Relaxed structures from a DFT study of a regular In-O bond near the interface of amorphous Al2O3 on amorphous InGaZnO4

They can include metastable forms and reference structures, such as a clean host or a free molecule. Learned potentials proposed many of the starting structures, and made any amorphous part.

A reaction's end (Al52FGa20HIn20O158Zn20), relaxed in HSE06:
272
Lattice="11 0 0 0 11 0 0 0 25.6374" pbc="T T T"
O 7.582 9.484 0.249
O 0.259 9.913 0.23
Ga 8.283 3.763 0.29
In 2.585 3.962 0.502
Zn 6.844 0.237 0.599
O 5.689 7.193 0.608
Zn 3.607 0.541 0.695
O 8.981 5.344 1.023
Ga 5.683 5.316 1.08
In 10.961 6.133 1.142
In 3.581 7.542 1.075
O 1.391 7.71 1.106
In 9.41 9.09 1.101
O 5.873 3.25 1.172
O 3.831 5.419 1.298
O 3.064 2.226 1.62
O 9.051 2.695 1.588
Zn 10.963 2.874 1.624
O 3.347 9.765 1.557
O 0.397 0.953 1.716
Zn 1.478 9.652 1.812
O 5.586 0.347 2.116
O 0.899 4.46 2.189
O 9.7 7.51 2.522
Ga 5.813 2.095 2.551
O 8.86 10.488 2.639
O 6.396 5.604 2.857
Zn 8.444 5.788 2.871
Ga 10.429 0.301 3.119
O 4.376 7.746 3.086
Ga 2.897 2.015 3.418
In 4.389 9.927 3.4
Zn 8.821 2.839 3.506
O 0.468 9.716 3.495
O 1.142 6.703 3.697
O 7.147 1.94 3.811
O 4.637 2.682 3.877
Ga 10.816 7.951 3.939
Zn 5.031 4.707 4.008
Ga 1.358 4.846 3.967
O 2.97 0.33 4.088
O 9.223 4.564 4.212
Zn 2.956 7.122 4.279
In 6.101 7.418 4.287
O 6.182 9.496 4.337
O 10.086 1.533 4.398
O 1.7 2.975 4.371
In 7.651 10.95 4.439
O 3.227 5.178 4.568
O 7.952 7.005 5.049
Zn 1.691 10.149 5.003
O 3.072 8.825 5.16
Ga 5.733 2.376 5.504
O 6.197 4.182 5.526
Zn 0.099 2.731 5.635
O 10.731 8.094 5.731
O 0.805 4.812 5.842
In 8.224 5.072 5.912
O 8.932 10.195 5.894
O 6.689 0.947 6.098
O 5.147 6.82 6.102
In 2.766 3.964 6.306
O 4.133 2.266 6.542
Zn 0.321 6.468 6.656
In 8.764 8.25 6.675
O 1.012 10.675 6.768
In 3.993 8.276 6.944
Zn 2.772 0.859 7.083
O 9.749 2.442 7.157
O 1.486 2.477 7.153
In 9.951 0.337 7.287
O 9.433 6.289 7.316
Zn 5.63 5.358 7.382
O 4.247 10.361 7.357
O 1.865 7.536 7.569
O 7.455 4.471 7.771
O 7.032 8.817 7.819
Ga 0.956 9.13 7.804
In 6.399 10.846 7.813
O 3.965 4.46 7.952
O 10.229 8.927 8.426
In 8.055 2.601 8.505
Ga 4.351 2.689 8.508
O 8.334 0.377 8.632
O 6.032 1.912 8.654
In 0.285 3.033 8.76
Zn 8.57 5.616 8.952
O 3.265 1.161 9.077
O 4.224 8.276 9.056
Ga 3.855 10.182 9.228
O 5.942 6.08 9.31
O 1.983 9.691 9.319
O 10.828 1.018 9.388
O 9.56 3.977 9.535
Zn 2.294 7.504 9.556
In 6.312 8.143 9.64
O 5.577 10.423 9.947
Zn 1.556 0.463 10
O 1.667 3.872 10.041
Ga 10.073 7.994 10.065
O 8.374 7.16 10.182
O 4.5 3.396 10.357
Ga 4.726 5.246 10.382
O 0.513 6.904 10.375
In 9.222 0.262 10.644
Zn 6.043 1.462 10.591
O 7.944 2.047 10.635
O 3.22 6.349 10.795
Ga 2.861 2.959 11.188
O 10.022 9.4 11.272
In 9.251 3.304 11.521
O 2.083 1.358 11.598
In 1.263 5.334 11.626
O 3.43 9.298 11.841
F 7.619 10.642 11.849
Zn 7.498 6.486 11.916
Ga 4.226 7.475 11.994
O 5.934 8.35 11.956
O 5.431 5.853 12.059
Zn 5.148 10.309 12.141
O 5.08 1.265 12.239
O 0.029 3.651 12.287
O 8.188 4.775 12.448
O 10.093 1.041 12.565
O 2.858 4.156 12.575
H 7.711 0.891 12.903
Ga 0.902 1.208 12.964
Ga 9.836 8.954 13.046
O 8.313 7.839 13.23
Ga 2.316 9.102 13.317
Zn 4.397 4.845 13.449
O 3.26 7.323 13.522
O 0.56 8.267 13.461
O 7.671 1.608 13.579
O 0.507 5.589 13.646
Ga 5.825 1.974 13.704
Ga 6.691 8.501 13.782
O 1.53 10.736 13.885
O 6.039 3.76 13.984
Al 7.748 4.301 14.048
Al 0.034 3.949 14.084
O 6.114 10.184 14.103
O 0.835 2.377 14.346
O 9.54 9.979 14.547
Al 0.612 6.961 14.656
In 9.368 1.068 14.789
O 9.293 3.609 14.766
O 7.458 5.697 15.066
O 3.069 9.206 15.126
O 4.144 5.674 15.331
Al 3.626 7.497 15.321
O 5.733 7.637 15.261
O 5.292 1.488 15.425
O 10.181 7.244 15.642
Al 1.918 10.43 15.635
O 1.961 6.733 15.725
Al 6.154 10.948 15.682
O 3.033 3.387 15.808
Al 5.82 5.785 15.883
O 0.586 4.221 15.983
Al 9.838 9.001 15.999
Al 1.361 2.484 16.077
Al 2.429 5.032 16.062
O 7.811 0.322 16.21
Al 8.604 6.561 16.157
O 2.225 0.983 16.318
O 8.195 8.335 16.375
O 0.442 9.688 16.393
O 10.491 1.85 16.493
Al 4.566 2.796 16.453
Al 9.762 3.528 16.678
O 5.734 4.153 16.781
O 5.504 9.778 16.826
Al 6.521 8.287 16.948
O 8.91 5.11 17.154
O 8.045 2.79 17.257
O 3.945 7.642 17.29
O 6.716 6.446 17.367
Al 7.273 4.306 17.637
O 2.709 10.159 17.719
Al 7.881 1.128 17.78
O 2.477 5.191 17.831
Al 4.161 9.295 17.853
O 4.259 1.974 17.957
O 1.506 2.588 18.042
Al 0.969 9.586 18.107
Al 2.607 1.046 18.156
Al 2.714 6.855 18.328
O 10.294 3.51 18.497
O 1.363 7.932 18.539
O 6.459 0.542 18.647
O 10.21 9.103 18.629
Al 10.865 1.789 18.661
Al 1.139 4.293 18.672
O 6.735 8.518 18.727
O 0.859 0.224 18.838
O 9.306 0.811 18.765
O 0.109 5.736 18.899
Al 9.449 5.045 19.226
Al 7.204 6.809 19.159
O 7.466 4.755 19.328
O 8.945 6.832 19.283
Al 10.7 7.438 19.28
Al 5.097 1.518 19.483
O 4.533 9.341 19.633
Al 9.472 10.31 19.682
Al 6.358 9.982 19.806
O 3.319 0.881 19.888
O 3.454 6.729 19.932
O 1.881 4.241 20.35
O 5.944 6.397 20.339
O 0.447 1.937 20.45
O 5.983 2.816 20.438
O 7.977 10.179 20.509
Al 0.961 0.216 20.732
Al 4.835 7.767 20.744
Al 6.14 4.633 20.796
O 2.028 9.754 20.834
O 5.553 0.367 20.878
Al 3.721 10.455 20.941
O 9.761 4.719 20.95
O 0.095 7.474 21.006
Al 2.942 5.484 21.062
O 10.421 10.417 21.112
Al 1.301 3.004 21.494
O 6.188 8.793 21.451
O 4.368 4.58 21.624
Al 6.595 1.681 21.81
Al 0.049 5.788 21.825
Al 1.642 8.181 21.779
O 3.598 8.265 21.992
O 1.82 6.293 22.149
Al 7.583 9.624 22.136
O 8.259 2.357 22.237
O 7.183 4.877 22.294
Al 8.86 4.21 22.398
O 1.007 0.486 22.538
O 2.692 2.468 22.513
O 0.442 3.998 22.636
O 3.843 10.93 22.732
Al 4.14 3.39 22.917
Al 10.597 10.26 22.889
O 6.98 0.117 22.983
O 9.048 9.085 22.987
O 5.613 2.441 23.099
O 9.776 5.956 23.089
Al 2.472 0.864 23.323
O 0.751 8.868 23.273
O 5.029 6.47 23.538
Al 4.143 7.931 23.624
Al 6.571 5.782 23.703
Al 5.336 10.842 23.685
Al 9.277 7.478 23.772
Al 8.702 1.739 23.858
O 9.988 0.54 24.17
O 9.31 3.551 24.181
O 7.575 7.184 24.183
O 5.371 9.146 24.23
Al 0.097 3.926 24.33
O 4.065 3.513 24.677
O 2.826 8.054 24.749
O 2.159 0.533 24.979
Al 5.717 2.679 24.999
Al 1.038 8.401 25.012
O 5.171 0.851 25.13
O 7.491 1.967 25.149
O 6.681 4.624 25.078
O 1.005 5.123 25.217
O 10.26 7.678 25.232
Al 6.564 8.242 25.192
O 0.56 2.562 25.326
Al 0.45 0.742 25.501

A reaction's end (Al52FGa20HIn20O158Zn20), relaxed in HSE06:
272
Lattice="11 0 0 0 11 0 0 0 25.6374" pbc="T T T"
O 7.573 9.466 0.207
O 0.267 9.908 0.206
Ga 8.305 3.765 0.292
In 2.579 3.958 0.467
O 5.689 7.191 0.622
Zn 6.935 0.235 0.671
Zn 3.548 0.563 0.678
Ga 5.678 5.308 1.05
In 9.406 9.086 1.024
O 8.965 5.343 1.072
In 10.943 6.142 1.149
In 3.57 7.523 1.059
O 1.388 7.717 1.111
O 5.826 3.235 1.155
O 3.827 5.401 1.266
O 3.045 2.228 1.634
O 9.093 2.698 1.593
Zn 0.002 2.894 1.608
O 3.327 9.829 1.586
O 0.384 0.959 1.703
Zn 1.449 9.658 1.811
O 0.911 4.494 2.173
O 5.799 0.309 2.322
O 8.775 10.598 2.423
O 9.643 7.557 2.501
Ga 5.795 2.132 2.556
O 6.361 5.577 2.834
Zn 8.424 5.831 2.925
Ga 10.34 0.307 3.05
O 4.259 7.713 3.059
Ga 2.823 2.05 3.433
Zn 8.846 2.89 3.494
O 0.387 9.748 3.47
In 4.23 9.899 3.474
O 1.037 6.74 3.7
O 7.16 2.086 3.789
O 4.583 2.694 3.863
Ga 10.721 8.005 3.937
Zn 4.979 4.699 3.961
Ga 1.338 4.9 3.955
O 2.874 0.381 4.138
In 7.332 10.932 4.082
O 9.308 4.574 4.25
O 1.613 3.04 4.347
Zn 2.852 7.14 4.26
In 5.98 7.341 4.252
O 10.105 1.482 4.439
O 5.996 9.394 4.379
O 3.199 5.208 4.551
O 7.868 6.921 4.938
Zn 1.57 10.207 5.036
O 2.938 8.857 5.111
O 8.72 10.101 5.419
Ga 5.677 2.446 5.484
O 6.171 4.237 5.501
Zn 0.108 3.024 5.649
O 10.585 8.171 5.726
O 6.481 0.88 5.875
O 0.857 4.972 5.887
In 8.219 5.036 5.924
O 5.028 6.867 6.1
In 9.735 0.576 6.407
In 2.785 4.126 6.389
In 8.573 8.272 6.495
O 4.117 2.408 6.569
Zn 0.247 6.607 6.702
O 0.763 10.771 6.722
In 3.865 8.349 6.91
O 9.718 2.639 6.987
Zn 2.716 1.018 7.071
O 1.475 2.597 7.153
O 4.062 10.467 7.25
O 9.342 6.371 7.296
Zn 5.646 5.492 7.404
O 1.704 7.745 7.615
In 6.312 10.88 7.64
O 6.947 8.86 7.694
O 7.416 4.498 7.78
Ga 0.797 9.351 7.931
O 8.404 0.478 8.047
O 4.008 4.573 8.013
In 8.085 2.602 8.443
Ga 4.415 2.775 8.531
O 6.08 1.935 8.603
O 10.152 9.091 8.738
In 0.266 3.032 8.789
Zn 8.574 5.612 8.967
O 4.156 8.389 8.993
O 3.253 1.298 9.087
Ga 3.787 10.309 9.133
O 5.99 6.244 9.3
O 1.94 9.858 9.353
O 9.467 3.861 9.542
Zn 2.304 7.622 9.582
In 6.285 8.307 9.642
O 10.877 1.177 9.668
O 5.519 10.504 9.747
In 9.3 10.858 9.87
O 1.686 3.907 10.017
Zn 1.595 0.574 10.168
O 8.534 6.974 10.326
Ga 10.084 7.978 10.292
O 4.587 3.481 10.351
Ga 4.793 5.342 10.362
F 7.774 9.585 10.432
Zn 6.159 1.257 10.528
O 8.109 1.568 10.538
O 0.597 6.971 10.467
O 3.285 6.424 10.766
Ga 2.933 3.037 11.132
In 9.198 2.99 11.522
O 10.131 9.488 11.469
In 1.286 5.343 11.617
O 2.276 1.426 11.727
O 3.361 9.322 11.907
Zn 7.594 6.282 11.958
Ga 4.239 7.493 12.028
O 5.855 8.48 12.018
O 5.502 5.91 12.053
O 5.322 1.195 12.249
O 10.963 3.635 12.203
O 8.171 4.522 12.437
Zn 4.995 10.318 12.37
H 10.181 0.184 12.454
O 2.884 4.226 12.516
O 10.316 1.052 12.859
Ga 1.204 1.289 13.174
O 8.318 7.75 13.235
Ga 9.852 8.835 13.173
Zn 4.423 4.846 13.431
Ga 2.309 9.05 13.399
O 3.287 7.283 13.557
O 0.595 8.213 13.56
Ga 6.019 1.968 13.721
O 0.619 5.549 13.683
O 7.877 2.127 13.838
Ga 6.696 8.438 13.773
Al 0.015 3.95 13.941
O 5.941 3.775 14.02
O 1.608 10.726 13.991
Al 7.807 4.016 14.085
O 6.282 10.185 14.106
O 1.029 2.588 14.394
O 9.544 9.922 14.624
Al 0.682 6.891 14.738
In 9.31 1.025 14.924
O 9.509 3.809 14.877
O 7.511 5.534 15.065
O 5.778 7.578 15.241
O 3.141 9.166 15.161
O 5.363 1.422 15.409
O 4.186 5.644 15.374
Al 3.694 7.451 15.359
O 10.223 7.181 15.666
Al 2.003 10.382 15.743
Al 6.206 10.894 15.71
Al 5.882 5.651 15.849
O 2.026 6.701 15.804
O 3.109 3.359 15.883
Al 8.644 6.457 16.117
Al 9.867 8.934 16.087
Al 1.431 2.508 16.164
Al 2.543 5.008 16.163
O 7.844 0.245 16.29
O 2.263 0.975 16.344
O 0.734 4.234 16.394
O 8.22 8.228 16.386
O 0.493 9.627 16.421
O 10.561 1.845 16.463
Al 4.636 2.717 16.453
Al 9.883 3.554 16.709
O 5.786 4.062 16.803
O 5.547 9.719 16.823
Al 6.538 8.194 16.947
O 8.106 2.746 17.25
O 8.948 5.089 17.23
O 4.005 7.626 17.324
O 6.71 6.367 17.367
Al 7.32 4.253 17.648
O 2.744 10.123 17.704
Al 7.916 1.109 17.83
O 2.629 5.181 17.926
Al 4.213 9.274 17.872
O 4.316 1.889 17.962
O 1.557 2.514 18.132
Al 0.998 9.543 18.134
Al 2.653 1.015 18.188
Al 2.775 6.854 18.368
Al 1.151 4.294 18.535
O 10.312 3.455 18.55
O 1.401 7.908 18.588
O 10.211 9.053 18.596
O 6.498 0.498 18.681
Al 10.912 1.761 18.732
O 6.756 8.464 18.73
O 9.353 0.773 18.786
O 0.888 0.166 18.875
O 0.117 5.719 18.862
Al 9.475 5.01 19.231
Al 7.221 6.752 19.158
O 7.475 4.698 19.348
O 8.954 6.794 19.343
Al 10.71 7.393 19.285
Al 5.125 1.461 19.506
O 4.57 9.315 19.649
Al 9.499 10.26 19.683
Al 6.395 9.929 19.816
O 3.361 0.827 19.915
O 3.483 6.737 19.984
O 1.854 4.248 20.325
O 5.966 6.357 20.353
O 0.455 1.874 20.506
O 5.992 2.768 20.465
O 8.008 10.143 20.524
Al 0.983 0.161 20.76
Al 6.158 4.592 20.789
Al 4.871 7.734 20.764
O 5.589 0.315 20.911
O 2.059 9.716 20.853
O 9.783 4.684 20.96
Al 2.95 5.446 21.047
O 0.119 7.43 21.009
Al 3.758 10.401 20.982
O 10.449 10.342 21.114
Al 1.313 3.009 21.463
O 6.227 8.75 21.467
O 4.378 4.541 21.624
Al 6.608 1.637 21.825
Al 0.081 5.749 21.823
Al 1.667 8.14 21.776
O 3.638 8.284 22.005
O 8.263 2.332 22.25
O 1.856 6.271 22.162
Al 7.601 9.603 22.154
O 7.186 4.838 22.303
Al 8.867 4.184 22.393
O 2.691 2.436 22.488
O 1.013 0.412 22.567
O 0.474 3.984 22.639
O 3.87 10.926 22.772
Al 4.146 3.34 22.902
Al 10.611 10.213 22.895
O 7.01 0.095 23.023
O 9.064 9.061 23.007
O 5.608 2.368 23.127
O 9.801 5.919 23.097
Al 2.475 0.846 23.314
O 0.759 8.814 23.273
O 5.039 6.459 23.561
Al 4.157 7.926 23.63
Al 6.578 5.758 23.697
Al 5.359 10.843 23.738
Al 9.29 7.442 23.761
Al 8.696 1.713 23.868
O 9.99 0.527 24.181
O 9.315 3.537 24.189
O 7.587 7.154 24.181
O 5.374 9.134 24.238
Al 0.098 3.938 24.32
O 4.061 3.471 24.664
O 2.839 8.053 24.758
O 2.148 0.545 24.973
Al 5.715 2.643 25.015
Al 1.047 8.382 25.006
O 6.691 4.614 25.087
O 5.2 0.813 25.227
O 7.503 1.962 25.177
O 0.993 5.138 25.215
O 10.267 7.655 25.227
Al 6.562 8.215 25.178
O 0.578 2.575 25.318
Al 0.435 0.746 25.479
